Relaxed point defects in K2Os2O9 (C2/c)

Each is one defect in a periodic cell, named by the atoms that it adds and removes. Nearby atoms may have rearranged, and its site needn't be the most stable one. Unless it was free, the lattice is the bulk crystal's, which may come from another functional.

One O vacancy (K16O71Os16, net moment 2 μB), relaxed in r2SCAN:
103
Lattice="3.8637 8.0241 -6.4496 3.8637 -8.0241 -6.4496 -6.0482 0 -19.5783" pbc="T T T"
O -0.153 -2.225 -29.395
O -1.238 -1.127 -27.407
K -0.387 -4.926 -26.639
O 0.865 -2.289 -26.541
K -0.361 3.122 -26.413
O 0.083 0.48 -26
Os -0.127 -1.19 -25.646
O -1.648 6.353 -25.124
O -1.601 -1.864 -25.04
O 1.819 2.74 -24.572
O -2.162 -5.057 -24.502
O -1.856 3.368 -24.21
O 0.736 -1.231 -24.14
Os -2.541 2.082 -23.207
O -1.634 -7.375 -23.029
Os -2.442 -5.855 -22.984
O -3.947 -2.326 -22.959
O -1.623 0.679 -22.735
K -1.283 5.624 -22.263
K -1.284 -2 -22.173
K 2.806 -0.829 -22.146
O 1.611 1.823 -22.144
O -2.04 2.975 -21.736
O -1.81 -5.004 -21.599
O -4.937 -1.043 -21.027
O 0.599 -1.002 -20.44
O -2.98 -2.314 -20.016
K -0.15 1.783 -20.036
K 0.052 -6.285 -19.81
O 0.346 -3.401 -19.587
O 0.235 4.647 -19.564
O 2.861 -1.726 -19.54
O -3.629 0.516 -19.536
O 2.603 1.803 -19.38
Os -3.953 -1.139 -19.195
Os 1.197 -1.981 -19.066
Os 1.13 6.058 -19.086
O 4.863 1.011 -18.508
O -2.242 2.852 -18.071
O 0.48 7.271 -17.986
O 0.5 -0.838 -17.923
O 1.825 -2.951 -17.592
O -3.182 -1.23 -17.644
O 1.705 5.108 -17.572
O 0.126 2.218 -17.23
O 0.276 -5.757 -17.121
K 2.548 0.88 -16.864
O 3.85 -1.72 -16.684
Os -1.241 -5.116 -16.586
Os -1.331 2.897 -16.597
O -1.513 -3.433 -16.371
O -1.486 4.572 -16.255
O 3.101 -4.5 -16.064
O 2.941 3.491 -16.096
Os 2.852 -2.822 -15.794
Os 2.792 5.178 -15.818
K -1.065 -0.85 -15.685
O -2.317 1.821 -15.667
O 1.334 -2.207 -15.25
O 4.743 1.243 -15.237
O 1.33 5.869 -15.213
O -0.228 -4.938 -14.826
O -0.176 2.942 -14.848
O 1.059 -7.09 -14.593
O 1.139 0.813 -14.538
O 3.674 -2.69 -14.269
O -3.297 -1.027 -14.047
Os 5.55 1.124 -13.72
Os 0.409 -5.991 -13.392
Os 0.481 1.978 -13.397
O -1.059 -1.789 -13.099
O 5.488 -0.434 -13.003
O -1.175 1.756 -12.87
O 1.39 3.377 -12.901
O 1.302 -4.602 -12.85
O 4.785 2.231 -12.633
K 1.667 -1.775 -12.414
K 1.691 6.199 -12.368
O 1.082 1.002 -12.022
O 3.666 -3.002 -10.748
O 3.687 4.975 -10.674
K 3.035 -5.756 -10.514
K 2.997 2.208 -10.427
O -0.047 -1.794 -10.286
K -1.148 0.903 -10.309
O 3.319 -0.653 -9.814
O 5.756 2.145 -9.624
Os 4.22 -2.06 -9.335
Os 4.307 5.972 -9.322
O 1.033 1.201 -8.498
O 3.553 -3.272 -8.24
O 3.639 4.859 -8.139
O -0.191 -2.765 -7.872
O 3.326 -6.466 -7.551
O 3.398 1.8 -7.605
Os 1.902 1.19 -6.999
O 1.693 -0.458 -6.572
O 0.925 2.332 -6.135
K 1.974 -3.093 -6.01
K 2.008 4.942 -5.955
O 3.013 1.208 -5.185
O -0.444 -0.65 -3.397
O 1.818 2.216 -3.193
